Relaxed structures from a DFT study of the hcp Ru(0001) / about 10 Å of melt-quenched TaN / fcc Cu(111) junction

They can include metastable forms and reference structures, such as a clean host or a free molecule. Learned potentials proposed many of the starting structures, and made any amorphous part.

The stack (Cu65N32Ru60Ta32), relaxed in r2SCAN under constraints:
189
Lattice="9.2423 0 0 -4.6212 8.0041 0 0 0 43" pbc="T T F"
Ru 3.081 0 6.5
Ru 7.702 0 6.5
Ru 0.77 1.334 6.5
Ru 5.391 1.334 6.5
Ru -1.54 2.668 6.5
Ru 3.081 2.668 6.5
Ru 0.77 4.002 6.5
Ru 5.391 4.002 6.5
Ru -1.54 5.336 6.5
Ru 3.081 5.336 6.5
Ru -3.851 6.67 6.5
Ru 0.77 6.67 6.5
Ru 0 0 8.647
Ru 4.621 0 8.647
Ru 2.311 1.334 8.647
Ru 6.932 1.334 8.647
Ru 0 2.668 8.647
Ru 4.621 2.668 8.647
Ru -2.311 4.002 8.647
Ru 2.311 4.002 8.647
Ru 0 5.336 8.647
Ru 4.621 5.336 8.647
Ru -2.311 6.67 8.647
Ru 2.311 6.67 8.647
Ru 7.696 0.004 10.793
Ru 0.763 1.335 10.787
Ru 5.391 1.332 10.798
Ru 3.076 2.677 10.789
Ru 7.696 2.668 10.799
Ru 0.761 4.007 10.788
Ru 5.388 4.005 10.785
Ru -1.538 5.335 10.801
Ru 3.074 5.336 10.799
Ru -3.847 6.665 10.788
Ru 0.766 6.666 10.787
Ru -1.537 7.992 10.79
Ru 2.321 1.324 12.881
Ru 6.936 1.327 12.946
Ru -0.008 2.677 12.921
Ru 4.614 2.673 12.914
Ru 2.295 4.013 12.941
Ru 4.603 5.359 12.91
Ru -2.324 6.654 12.922
Ru 2.311 6.674 12.918
Ru 4.626 7.977 12.888
Ru 6.927 4.005 12.955
Ru -0.009 5.332 12.977
Ru -0.005 7.996 12.955
Ru 0.77 1.314 14.946
Ru 3.054 0.024 15.04
Ru 3.066 2.631 15.042
Ru 5.35 4.019 14.972
Ru 7.748 0.029 15.13
Ru 5.358 1.353 15.112
Ru 7.675 2.67 15.102
Ru 0.749 3.931 15.126
Ru 0.817 6.709 15.055
Ru -1.579 5.345 15.169
Ru 3.065 5.375 15.222
Ru 5.338 6.674 15.268
N 1.924 6 16.897
Ta 3.855 1.178 17.305
Ta 0.157 1.991 17.299
Ta 6.322 3.608 17.273
Ta -0.09 5.489 17.287
Ta 6.568 0.296 17.424
Ta 2.552 3.954 17.385
Ta -2.697 7.006 17.474
Ta 3.827 6.452 17.694
N 1.83 1.057 18.111
N 4.471 2.954 18.073
N 0.005 7.487 18.18
N 7.419 1.985 18.303
N 0.709 3.836 18.376
N -2.007 5.34 18.4
N 3.151 4.921 19.217
N -3.947 6.933 19.329
N 2.481 7.409 19.307
Ta -1.133 3.728 19.385
Ta 4.349 3.467 20.019
Ta 1.555 0.763 20.242
Ta 0.57 7.003 20.212
Ta 7.495 1.21 20.276
N 2.817 2.407 20.337
N -1.365 7.682 20.392
N 0.037 2.31 20.488
Ta 1.539 4.057 20.563
Ta -2.494 5.918 20.603
Ta 3.766 6.272 20.579
N -0.317 5.191 20.728
N 5.704 0.724 21.349
N 8.553 0.084 21.7
N 1.958 6.043 21.805
N 5.137 4.933 21.942
Ta 6.067 2.767 22.15
Ta 3.805 0.311 22.329
N 1.759 0.973 22.339
Ta -0.126 2.029 22.58
N 1.398 3.656 22.59
N -1.878 6.439 22.689
Ta 0.066 5.452 22.833
N -1.39 3.629 22.916
Ta -3.865 7.228 22.947
Ta 3.166 4.726 23.021
Ta 6.872 0.076 23.056
N 4.184 2.263 23.153
Ta -2.797 4.887 23.855
N 0.37 7.417 23.923
Ta 2.335 1.982 24.136
N 3.368 6.576 24.145
N 0.43 2.238 24.817
N 2.842 3.867 24.898
N -0.822 5.052 24.879
Ta 5.194 1.818 24.958
N 7.011 0.88 25.106
Ta -1.511 2.898 25.051
N -3.441 6.551 25.064
Ta -1.416 7.241 25.106
Ta 8.996 0.251 25.315
N 5.759 3.703 25.609
Ta 0.944 4.248 25.603
Ta 1.69 6.972 25.592
N 3.329 1.155 25.695
Ta 4.247 5.162 25.671
Cu 6.47 4.153 27.539
Cu -0.791 6.101 27.537
Cu 2.966 0.59 27.599
Cu -3.327 6.712 27.568
Cu 7.259 1.671 27.731
Cu 3.447 7.215 27.692
Cu 0.481 1.162 27.771
Cu 4.754 2.376 27.848
Cu -0.307 3.545 27.759
Cu 1.63 5.451 27.773
Cu 0.84 7.969 27.806
Cu 2.239 3.046 27.863
Cu 4.058 4.801 28.105
Cu -2.348 5.613 29.616
Cu 1.583 0.107 29.723
Cu 8.318 0.715 29.812
Cu 5.832 1.32 29.827
Cu 3.326 1.929 29.8
Cu 0.82 2.569 29.834
Cu -1.677 3.174 29.769
Cu 0.119 5.036 29.764
Cu 1.942 6.882 29.804
Cu -0.607 7.478 29.754
Cu 5.157 3.761 29.902
Cu 2.581 4.42 29.933
Cu 4.452 6.321 29.88
Cu 4.398 0.901 31.84
Cu 1.912 1.531 31.841
Cu -0.59 2.164 31.842
Cu -1.305 4.626 31.806
Cu 0.482 6.462 31.822
Cu -2.012 7.061 31.799
Cu 6.893 0.303 31.855
Cu 6.186 2.749 31.88
Cu 3.687 3.367 31.87
Cu 1.168 4.001 31.877
Cu 5.488 5.234 31.853
Cu 2.988 5.86 31.878
Cu 4.778 7.72 31.857
Cu 2.972 0.501 33.885
Cu 0.484 1.117 33.885
Cu 7.238 1.732 33.885
Cu 4.75 2.348 33.885
Cu 2.261 2.964 33.885
Cu -0.227 3.58 33.885
Cu 6.527 4.195 33.885
Cu 4.039 4.811 33.885
Cu 1.55 5.427 33.885
Cu -0.938 6.042 33.885
Cu -3.426 6.658 33.885
Cu 3.328 7.274 33.885
Cu 0.839 7.889 33.885
Cu 1.55 0.091 35.929
Cu 8.304 0.706 35.929
Cu 5.816 1.322 35.929
Cu 3.328 1.938 35.929
Cu 0.839 2.553 35.929
Cu -1.649 3.169 35.929
Cu 5.105 3.785 35.929
Cu 2.617 4.401 35.929
Cu 0.128 5.016 35.929
Cu -2.36 5.632 35.929
Cu 4.394 6.248 35.929
Cu 1.906 6.863 35.929
Cu -0.583 7.479 35.929

The stack (Cu65N32Ru60Ta32), relaxed in r2SCAN under constraints:
189
Lattice="9.2423 0 0 -4.6212 8.0041 0 0 0 43" pbc="T T F"
Ru 3.081 0 6.5
Ru 7.702 0 6.5
Ru 0.77 1.334 6.5
Ru 5.391 1.334 6.5
Ru -1.54 2.668 6.5
Ru 3.081 2.668 6.5
Ru 0.77 4.002 6.5
Ru 5.391 4.002 6.5
Ru -1.54 5.336 6.5
Ru 3.081 5.336 6.5
Ru -3.851 6.67 6.5
Ru 0.77 6.67 6.5
Ru 0 0 8.647
Ru 4.621 0 8.647
Ru 2.311 1.334 8.647
Ru 6.932 1.334 8.647
Ru 0 2.668 8.647
Ru 4.621 2.668 8.647
Ru -2.311 4.002 8.647
Ru 2.311 4.002 8.647
Ru 0 5.336 8.647
Ru 4.621 5.336 8.647
Ru -2.311 6.67 8.647
Ru 2.311 6.67 8.647
Ru 3.079 0.011 10.809
Ru 7.696 0.012 10.788
Ru 0.774 1.326 10.765
Ru 5.391 1.339 10.815
Ru 3.092 2.653 10.787
Ru 7.69 2.673 10.79
Ru 0.752 4 10.776
Ru 5.401 3.984 10.79
Ru -1.554 5.337 10.806
Ru 3.082 5.342 10.761
Ru -3.85 6.671 10.799
Ru 0.766 6.683 10.78
Ru 2.304 3.985 12.815
Ru -0.029 2.638 12.907
Ru 4.627 5.31 12.89
Ru -0.022 5.37 12.917
Ru 2.318 6.687 12.894
Ru 4.599 7.99 12.903
Ru 4.611 0.014 12.964
Ru 2.319 1.341 12.987
Ru 6.933 1.333 13.002
Ru 4.61 2.654 12.987
Ru 6.922 4.001 12.976
Ru -2.313 6.7 12.953
Ru 0.767 3.987 14.903
Ru 3.068 5.332 14.906
Ru 0.747 1.297 15.005
Ru 5.409 1.381 15.135
Ru 5.406 4.006 15.127
Ru -1.621 5.368 15.117
Ru 5.35 6.591 15.068
Ru 0.824 6.684 15.084
Ru -1.478 2.749 15.167
Ru 3.06 2.717 15.204
Ru 3.075 7.969 15.184
Ru 3.035 0.134 15.321
N -0.666 6.751 16.395
N 2.029 4.148 16.476
N -0.68 3.085 17.247
Ta 0.05 5.028 17.263
Ta 2.952 5.907 17.345
Ta -4.07 7.722 17.336
Ta 1.364 2.303 17.378
Ta 7.29 1.394 17.468
Ta 4.506 2.378 17.52
Ta 5.944 4.978 17.621
N 5.348 0.655 18.149
Ta -1.327 7.602 18.178
N 6.237 3.114 18.522
N 3.881 4.429 18.574
N -1.519 5.515 18.622
N 1.327 5.912 18.626
N 3.376 7.617 18.6
N 1.095 2.485 19.4
Ta -1.054 3.507 19.386
N -3.152 7.681 19.462
Ta 1.393 7.692 19.718
Ta -0.249 0.963 19.875
Ta 1.748 4.374 19.942
Ta 4.425 6.17 19.864
N -0.601 7.583 20.207
Ta 5.031 3.458 20.292
Ta 2.693 1.222 20.6
Ta -2.142 6.146 20.564
N -2.279 3.991 21.032
N 7.126 0.982 21.083
N 2.493 6.067 21.105
N 3.063 3.269 21.166
N 0.369 4.113 21.375
N 0.704 1.145 21.832
N 5.262 6.229 21.886
Ta -0.989 2.589 22.14
Ta 5.443 1.384 22.327
Ta 3.513 7.564 22.264
Ta 3.696 4.778 22.46
Ta 0.605 5.92 22.51
N -1.431 6.224 22.497
N 3.363 1.071 22.695
Ta 1.819 2.694 22.9
Ta 6.47 4.665 23.035
Ta -2.882 7.705 23.051
N 6.666 2.561 23.481
N 1.935 4.722 23.717
N 0.093 2.731 24.113
N 4.295 7.448 24.205
N 4.788 4.545 24.267
N 0.23 6.424 24.524
Ta 4.251 0.339 24.597
Ta 8.09 1.256 24.787
Ta 2.226 6.739 24.794
N -2.319 7.723 25.042
Ta -0.148 4.517 25.069
N -2.13 4.742 25.158
Ta 5.749 2.842 25.339
Ta 3.087 4.042 25.322
N 6.216 0.64 25.445
Ta 5.566 6.171 25.404
Ta 1.712 1.641 25.515
N 3.813 2.071 25.702
N -0.031 1.105 26.437
Cu 2.39 5.749 27.338
Cu 6.187 0.259 27.442
Cu -1.947 4.624 27.362
Cu 7.943 2.247 27.453
Cu 0.67 3.961 27.475
Cu 4.144 7.539 27.533
Cu 3.731 0.92 27.637
Cu 4.778 5.089 27.645
Cu -0.107 6.366 27.601
Cu -2.573 7.034 27.749
Cu 5.561 2.759 27.907
Cu 2.99 3.266 27.852
Cu 1.189 1.463 27.994
Cu 2.662 7.181 29.541
Cu -0.868 3.521 29.572
Cu 0.944 5.349 29.636
Cu 0.222 7.832 29.603
Cu 6.618 1.614 29.698
Cu 3.394 4.777 29.719
Cu -1.532 5.959 29.668
Cu 5.167 6.628 29.69
Cu 2.388 0.45 29.782
Cu -0.252 1.028 29.794
Cu 4.117 2.291 29.81
Cu 1.582 2.936 29.819
Cu 5.92 4.212 29.757
Cu 6.961 3.1 31.723
Cu -0.503 4.941 31.71
Cu 3.754 6.212 31.727
Cu 1.271 6.798 31.697
Cu -1.19 7.407 31.737
Cu 0.919 0.037 31.761
Cu 7.634 0.617 31.77
Cu 5.18 1.244 31.754
Cu 2.684 1.89 31.801
Cu 0.168 2.496 31.767
Cu 4.475 3.75 31.763
Cu 1.979 4.364 31.769
Cu -2.979 5.602 31.752
Cu 6.24 0.233 33.785
Cu 3.752 0.848 33.785
Cu 1.263 1.464 33.785
Cu 8.017 2.08 33.785
Cu 5.529 2.696 33.785
Cu 3.041 3.311 33.785
Cu 0.552 3.927 33.785
Cu -1.936 4.543 33.785
Cu 4.818 5.158 33.785
Cu 2.33 5.774 33.785
Cu -0.159 6.39 33.785
Cu -2.647 7.005 33.785
Cu 4.107 7.621 33.785
Cu 2.33 0.438 35.829
Cu -0.159 1.054 35.829
Cu 6.595 1.669 35.829
Cu 4.107 2.285 35.829
Cu 1.619 2.901 35.829
Cu -0.87 3.516 35.829
Cu 5.884 4.132 35.829
Cu 3.396 4.748 35.829
Cu 0.908 5.364 35.829
Cu -1.58 5.979 35.829
Cu 5.173 6.595 35.829
Cu 2.685 7.211 35.829
Cu 0.197 7.826 35.829

The stack (Cu65N32Ru60Ta32), relaxed in r2SCAN under constraints:
189
Lattice="9.2423 0 0 -4.6212 8.0041 0 0 0 43" pbc="T T F"
Ru 3.081 0 6.5
Ru 7.702 0 6.5
Ru 0.77 1.334 6.5
Ru 5.391 1.334 6.5
Ru -1.54 2.668 6.5
Ru 3.081 2.668 6.5
Ru 0.77 4.002 6.5
Ru 5.391 4.002 6.5
Ru -1.54 5.336 6.5
Ru 3.081 5.336 6.5
Ru -3.851 6.67 6.5
Ru 0.77 6.67 6.5
Ru 0 0 8.647
Ru 4.621 0 8.647
Ru 2.311 1.334 8.647
Ru 6.932 1.334 8.647
Ru 0 2.668 8.647
Ru 4.621 2.668 8.647
Ru -2.311 4.002 8.647
Ru 2.311 4.002 8.647
Ru 0 5.336 8.647
Ru 4.621 5.336 8.647
Ru -2.311 6.67 8.647
Ru 2.311 6.67 8.647
Ru 3.087 0.008 10.805
Ru 7.688 0.001 10.787
Ru 0.775 1.34 10.786
Ru 5.386 1.335 10.802
Ru 3.083 2.669 10.797
Ru 7.698 2.669 10.795
Ru 0.771 4.001 10.787
Ru 5.388 4.003 10.788
Ru -1.543 5.335 10.786
Ru 3.074 5.339 10.796
Ru 0.769 6.677 10.8
Ru 5.389 6.671 10.782
Ru 9.237 0.006 12.878
Ru 2.327 1.34 12.926
Ru 6.921 1.335 12.946
Ru -0.007 2.675 12.923
Ru 2.318 4.015 12.925
Ru 6.906 3.994 12.903
Ru 0.011 5.332 12.937
Ru 4.602 5.329 12.919
Ru -2.319 6.679 12.916
Ru 2.295 6.659 12.914
Ru 4.625 2.674 12.958
Ru 0 7.992 12.978
Ru 0.8 3.948 15.038
Ru -1.569 5.298 14.984
Ru 5.342 6.672 14.969
Ru 3.118 7.97 15.02
Ru 0.806 1.316 15.063
Ru 5.423 1.401 15.077
Ru 3.081 2.696 15.07
Ru 7.664 2.714 15.135
Ru 3.024 0.094 15.213
Ru 5.373 4.002 15.164
Ru 0.875 6.667 15.235
Ru 3.089 5.351 15.356
N -0.811 6.62 16.352
Ta -0.742 1.4 17.132
Ta -2.878 6.487 17.246
Ta 0.094 4.869 17.279
Ta 4.66 0.232 17.463
Ta 2.083 1.751 17.538
Ta 3.491 4.121 17.545
Ta 6.152 2.965 17.629
Ta 2.658 6.888 17.614
N -1.851 4.816 17.959
N 6.741 0.894 18.083
N 4.205 2.125 18.229
N 1.577 3.715 18.362
N 4.667 6.908 18.356
N -1.856 7.829 18.512
N 0.727 6.57 18.583
N 0.319 1.539 18.888
N 5.097 4.263 19.022
Ta -2.165 4.759 19.911
Ta 7.653 1.659 19.969
Ta 1.308 5.228 20.008
Ta -3.395 7.983 19.954
Ta 4.057 5.739 20.06
Ta 1.431 2.584 20.305
Ta 4.621 2.627 20.287
Ta -0.295 7.613 20.253
N 2.997 3.999 20.578
N 5.803 0.878 20.681
N 3.02 1.102 20.843
N 3.888 7.851 20.77
N -3.297 6.088 20.932
N -0.644 5.606 21.027
N 6.805 3.229 21.139
Ta -0.485 3.695 22.039
Ta 2.328 7.441 21.991
N 1.415 2.682 22.516
Ta 0.014 0.954 22.564
N 4.325 2.774 22.589
Ta 2.878 4.41 22.608
Ta 6.278 2.079 22.763
Ta 5.542 6.302 22.86
Ta 2.97 1.163 22.998
Ta -0.072 6.343 22.965
N 5.154 0.323 23.178
N -1.911 7.035 23.332
N 1.972 6.039 23.427
N 7.576 0.603 23.758
N -0.102 4.479 23.991
N 4.415 5.027 23.989
N 1.321 0.877 24.327
Ta 1.163 2.907 24.61
N 6.085 2.55 24.765
Ta 4.115 3.114 24.898
Ta 5.902 0.439 25.201
N 3.815 1.156 25.245
Ta -1.675 3.758 25.166
Ta 1.593 5.548 25.301
N 0.028 6.777 25.419
Ta -2.011 7.481 25.362
Ta 8.872 0.486 25.467
N -2.475 5.474 25.617
N 2.913 6.964 25.828
Ta 4.731 5.748 25.873
N -0.293 2.492 26.011
Cu 2.848 3.897 27.198
Cu 3.562 1.399 27.34
Cu -0.199 6.936 27.522
Cu 1.049 2.019 27.569
Cu 5.259 3.316 27.645
Cu -2.157 5.17 27.621
Cu -1.444 2.646 27.707
Cu 0.445 4.486 27.697
Cu 6.055 0.902 27.838
Cu 2.293 6.379 27.776
Cu -2.979 7.602 27.775
Cu 8.521 0.181 28.043
Cu 4.603 5.631 28.295
Cu 2.529 2.438 29.521
Cu 3.297 0.002 29.594
Cu 0.047 3.076 29.742
Cu 6.759 3.736 29.7
Cu 1.873 4.889 29.699
Cu -0.643 5.539 29.671
Cu 4.96 1.844 29.774
Cu 1.114 7.37 29.757
Cu 0.772 0.665 29.861
Cu 7.467 1.303 29.872
Cu -3.053 6.203 29.896
Cu 4.255 4.164 29.979
Cu 3.541 6.804 30.009
Cu 4.676 0.396 31.798
Cu 2.222 1.013 31.785
Cu 6.417 2.3 31.83
Cu 1.488 3.461 31.764
Cu -1.012 4.117 31.789
Cu 0.771 5.924 31.794
Cu -1.662 6.579 31.83
Cu -0.309 1.665 31.86
Cu 3.925 2.812 31.882
Cu 5.75 4.734 31.855
Cu 3.229 5.314 31.889
Cu 5.051 7.204 31.879
Cu 2.499 7.839 31.89
Cu 8.589 0.216 33.873
Cu 6.1 0.832 33.873
Cu 3.612 1.447 33.873
Cu 1.124 2.063 33.873
Cu -1.365 2.679 33.873
Cu 5.389 3.295 33.873
Cu 2.901 3.91 33.873
Cu 0.413 4.526 33.873
Cu -2.075 5.142 33.873
Cu 4.678 5.757 33.873
Cu 2.19 6.373 33.873
Cu -0.298 6.989 33.873
Cu -2.786 7.604 33.873
Cu 3.257 0.011 35.917
Cu 0.768 0.626 35.917
Cu 7.522 1.242 35.917
Cu 5.034 1.858 35.917
Cu 2.546 2.474 35.917
Cu 0.057 3.089 35.917
Cu 6.811 3.705 35.917
Cu 4.323 4.321 35.917
Cu 1.835 4.936 35.917
Cu -0.654 5.552 35.917
Cu -3.142 6.168 35.917
Cu 3.612 6.783 35.917
Cu 1.124 7.399 35.917

One of the parted halves (N32Ru60Ta32), relaxed in r2SCAN with the first 24 atoms held:
124
Lattice="9.2423 0 0 -4.6212 8.0041 0 0 0 43" pbc="T T F"
Ru 3.081 0 6.5
Ru 7.702 0 6.5
Ru 0.77 1.334 6.5
Ru 5.391 1.334 6.5
Ru -1.54 2.668 6.5
Ru 3.081 2.668 6.5
Ru 0.77 4.002 6.5
Ru 5.391 4.002 6.5
Ru -1.54 5.336 6.5
Ru 3.081 5.336 6.5
Ru -3.851 6.67 6.5
Ru 0.77 6.67 6.5
Ru 0 0 8.647
Ru 4.621 0 8.647
Ru 2.311 1.334 8.647
Ru 6.932 1.334 8.647
Ru 0 2.668 8.647
Ru 4.621 2.668 8.647
Ru -2.311 4.002 8.647
Ru 2.311 4.002 8.647
Ru 0 5.336 8.647
Ru 4.621 5.336 8.647
Ru -2.311 6.67 8.647
Ru 2.311 6.67 8.647
Ru 7.695 0.005 10.793
Ru 0.762 1.336 10.786
Ru 5.391 1.332 10.799
Ru 3.075 2.678 10.788
Ru 7.695 2.669 10.8
Ru 0.76 4.008 10.788
Ru 5.387 4.007 10.785
Ru -1.539 5.336 10.802
Ru 3.073 5.337 10.799
Ru -3.848 6.666 10.788
Ru 0.765 6.666 10.786
Ru -1.537 7.993 10.789
Ru 2.32 1.325 12.879
Ru 6.936 1.328 12.949
Ru -0.011 2.678 12.918
Ru 4.614 2.673 12.913
Ru 2.293 4.014 12.942
Ru 4.601 5.361 12.909
Ru -2.326 6.654 12.921
Ru 2.311 6.677 12.918
Ru 4.625 7.976 12.888
Ru 6.927 4.008 12.955
Ru -0.011 5.333 12.977
Ru -0.006 7.998 12.955
Ru 0.766 1.316 14.944
Ru 3.051 0.026 15.04
Ru 3.064 2.634 15.036
Ru 5.349 4.023 14.97
Ru 7.745 0.033 15.142
Ru 5.358 1.357 15.114
Ru 7.674 2.677 15.109
Ru 0.745 3.932 15.123
Ru 0.814 6.713 15.05
Ru -1.581 5.348 15.179
Ru 3.062 5.375 15.223
Ru 5.334 6.675 15.279
N 1.925 5.992 16.902
Ta 3.851 1.166 17.298
Ta 0.14 1.965 17.298
Ta 6.291 3.597 17.282
Ta -0.086 5.506 17.289
Ta 6.559 0.279 17.432
Ta 2.532 3.944 17.375
Ta -2.7 6.988 17.476
Ta 3.823 6.436 17.705
N 4.451 2.958 18.049
N 1.83 1.05 18.089
N -0.01 7.473 18.189
N 7.402 1.982 18.299
N 0.656 3.834 18.342
N -2.003 5.307 18.395
N 3.123 4.901 19.224
N -3.943 6.914 19.336
N 2.472 7.389 19.314
Ta -1.168 3.708 19.436
Ta 4.351 3.464 20.005
Ta 1.572 0.759 20.206
Ta 0.562 6.974 20.241
Ta 7.469 1.184 20.28
N 2.838 2.374 20.309
N 0.067 2.258 20.397
N -1.367 7.645 20.41
Ta 1.524 3.995 20.564
Ta -2.509 5.883 20.622
Ta 3.766 6.25 20.586
N -0.322 5.163 20.751
N 5.687 0.721 21.359
N 8.511 0.041 21.735
N 1.942 5.976 21.77
N 5.103 4.858 21.88
Ta 6.026 2.798 22.173
Ta 3.766 0.336 22.334
N 1.74 0.979 22.303
Ta -0.197 1.983 22.5
N 1.385 3.579 22.586
N -1.887 6.437 22.743
N -1.392 3.653 22.923
Ta 0.082 5.381 22.865
Ta 3.146 4.646 23.024
Ta -3.864 7.289 23.035
Ta 6.85 0.107 23.074
N 4.077 2.31 23.143
Ta -2.796 4.889 23.93
N 0.393 7.347 23.878
N 3.32 6.522 24.075
Ta 2.173 2.031 24.174
Ta 5.139 1.971 24.898
Ta -1.413 2.874 24.934
N 2.798 3.874 24.959
N -0.819 5.001 25.01
Ta -1.379 7.32 24.974
N -3.43 6.628 25.166
Ta -0.227 0.396 25.307
N 6.955 0.961 25.366
Ta 1.791 7.005 25.508
N 5.743 3.695 25.61
Ta 4.209 5.336 25.553
N 3.409 1.098 25.656
Ta 0.963 4.299 25.688
N 0.437 2.327 25.827

One of the parted halves (N32Ru60Ta32), relaxed in r2SCAN with the first 24 atoms held:
124
Lattice="9.2423 0 0 -4.6212 8.0041 0 0 0 43" pbc="T T F"
Ru 3.081 0 6.5
Ru 7.702 0 6.5
Ru 0.77 1.334 6.5
Ru 5.391 1.334 6.5
Ru -1.54 2.668 6.5
Ru 3.081 2.668 6.5
Ru 0.77 4.002 6.5
Ru 5.391 4.002 6.5
Ru -1.54 5.336 6.5
Ru 3.081 5.336 6.5
Ru -3.851 6.67 6.5
Ru 0.77 6.67 6.5
Ru 0 0 8.647
Ru 4.621 0 8.647
Ru 2.311 1.334 8.647
Ru 6.932 1.334 8.647
Ru 0 2.668 8.647
Ru 4.621 2.668 8.647
Ru -2.311 4.002 8.647
Ru 2.311 4.002 8.647
Ru 0 5.336 8.647
Ru 4.621 5.336 8.647
Ru -2.311 6.67 8.647
Ru 2.311 6.67 8.647
Ru 3.087 0.008 10.805
Ru 7.688 0 10.787
Ru 0.775 1.34 10.785
Ru 5.386 1.335 10.802
Ru 3.083 2.668 10.797
Ru 7.698 2.669 10.795
Ru 0.77 4 10.786
Ru 5.388 4.002 10.787
Ru -1.543 5.334 10.785
Ru 3.074 5.338 10.795
Ru 0.768 6.677 10.8
Ru 5.388 6.67 10.782
Ru 9.237 0.006 12.877
Ru 2.327 1.338 12.926
Ru 6.92 1.335 12.947
Ru -0.008 2.674 12.923
Ru 2.318 4.014 12.923
Ru 6.905 3.993 12.904
Ru 0.011 5.331 12.935
Ru 4.602 5.327 12.919
Ru -2.319 6.678 12.915
Ru 2.294 6.657 12.913
Ru 4.626 2.673 12.959
Ru 0 7.991 12.978
Ru 0.799 3.949 15.035
Ru -1.567 5.296 14.983
Ru 5.342 6.671 14.967
Ru 3.116 7.964 15.018
Ru 0.807 1.317 15.063
Ru 5.422 1.399 15.08
Ru 3.081 2.693 15.071
Ru 7.665 2.712 15.141
Ru 3.024 0.094 15.213
Ru 5.372 4.001 15.165
Ru 0.875 6.665 15.241
Ru 3.089 5.347 15.355
N -0.813 6.62 16.353
Ta -0.75 1.379 17.131
Ta -2.875 6.482 17.238
Ta 0.096 4.869 17.277
Ta 4.653 0.232 17.472
Ta 2.076 1.755 17.533
Ta 3.486 4.121 17.545
Ta 6.144 2.956 17.639
Ta 2.646 6.878 17.612
N -1.85 4.809 17.952
N 6.727 0.887 18.092
N 4.205 2.124 18.251
N 4.663 6.904 18.34
N 1.572 3.714 18.359
N -1.857 7.833 18.509
N 0.719 6.568 18.594
N 0.303 1.547 18.88
N 5.094 4.264 19.022
Ta -2.182 4.74 19.899
Ta -3.403 7.973 19.921
Ta 7.618 1.665 19.958
Ta 1.303 5.228 20.022
Ta 4.05 5.739 20.054
Ta 1.434 2.579 20.285
Ta 4.623 2.625 20.307
Ta -0.323 7.615 20.263
N 2.997 3.997 20.576
N 5.78 0.865 20.725
N 3.863 7.847 20.737
N 3.014 1.111 20.87
N -3.286 6.095 20.915
N -0.658 5.58 21.007
N 6.763 3.217 21.157
Ta -0.518 3.657 22.027
Ta 2.316 7.47 21.976
Ta 0.036 0.954 22.475
N 1.411 2.677 22.515
Ta 2.861 4.44 22.592
N 4.277 2.807 22.697
Ta 6.31 2.092 22.843
Ta 5.504 6.356 22.825
Ta -0.051 6.26 22.911
Ta 2.949 1.133 23.039
N 5.03 0.328 23.235
N -1.888 6.942 23.394
N 1.939 6.089 23.487
N 7.603 0.56 23.662
N -0.188 4.433 23.953
N 4.378 5.094 24.008
N 1.241 0.812 24.29
Ta 1.129 2.901 24.569
Ta 4.005 3.139 24.851
N 5.997 2.417 24.985
Ta 5.232 0.487 25.168
Ta -1.719 3.717 25.15
Ta 8.76 0.515 25.303
Ta 1.758 5.643 25.347
Ta -1.978 7.295 25.346
N 3.44 1.219 25.561
N 0.037 6.592 25.676
Ta 4.857 5.73 25.779
N -0.481 2.398 25.95
N 3.087 6.94 26.041
N -2.484 5.287 26.064

One of the parted halves (Cu65), relaxed in r2SCAN with the first 26 atoms held:
65
Lattice="9.2423 0 0 -4.6212 8.0041 0 0 0 43" pbc="T T F"
Cu 8.589 0.216 33.873
Cu 6.1 0.832 33.873
Cu 3.612 1.447 33.873
Cu 1.124 2.063 33.873
Cu -1.365 2.679 33.873
Cu 5.389 3.295 33.873
Cu 2.901 3.91 33.873
Cu 0.413 4.526 33.873
Cu -2.075 5.142 33.873
Cu 4.678 5.757 33.873
Cu 2.19 6.373 33.873
Cu -0.298 6.989 33.873
Cu -2.786 7.604 33.873
Cu 3.257 0.011 35.917
Cu 0.768 0.626 35.917
Cu 7.522 1.242 35.917
Cu 5.034 1.858 35.917
Cu 2.546 2.474 35.917
Cu 0.057 3.089 35.917
Cu 6.811 3.705 35.917
Cu 4.323 4.321 35.917
Cu 1.835 4.936 35.917
Cu -0.654 5.552 35.917
Cu -3.142 6.168 35.917
Cu 3.612 6.783 35.917
Cu 1.124 7.399 35.917
Cu 8.573 0.21 27.785
Cu 6.086 0.826 27.784
Cu 3.597 1.441 27.782
Cu 1.108 2.057 27.783
Cu -1.38 2.673 27.784
Cu 5.374 3.289 27.784
Cu 2.887 3.904 27.781
Cu 0.398 4.52 27.783
Cu -2.091 5.136 27.785
Cu 4.663 5.751 27.787
Cu 2.176 6.367 27.784
Cu -0.313 6.983 27.784
Cu -2.802 7.598 27.784
Cu 3.245 0.007 29.8
Cu 0.756 0.623 29.801
Cu 7.51 1.239 29.801
Cu 5.021 1.853 29.8
Cu 2.534 2.47 29.798
Cu 0.045 3.086 29.8
Cu 6.799 3.701 29.801
Cu 4.31 4.316 29.801
Cu 1.824 4.932 29.799
Cu -0.665 5.548 29.801
Cu -3.154 6.164 29.802
Cu 3.6 6.78 29.802
Cu 1.112 7.395 29.801
Cu 4.672 0.418 31.837
Cu 2.184 1.034 31.837
Cu -0.305 1.65 31.838
Cu 6.449 2.266 31.838
Cu 3.961 2.881 31.837
Cu 1.473 3.497 31.837
Cu -1.015 4.113 31.837
Cu 5.738 4.729 31.838
Cu 3.25 5.344 31.838
Cu 0.763 5.959 31.837
Cu -1.726 6.576 31.838
Cu 5.028 7.192 31.838
Cu 2.539 7.807 31.838
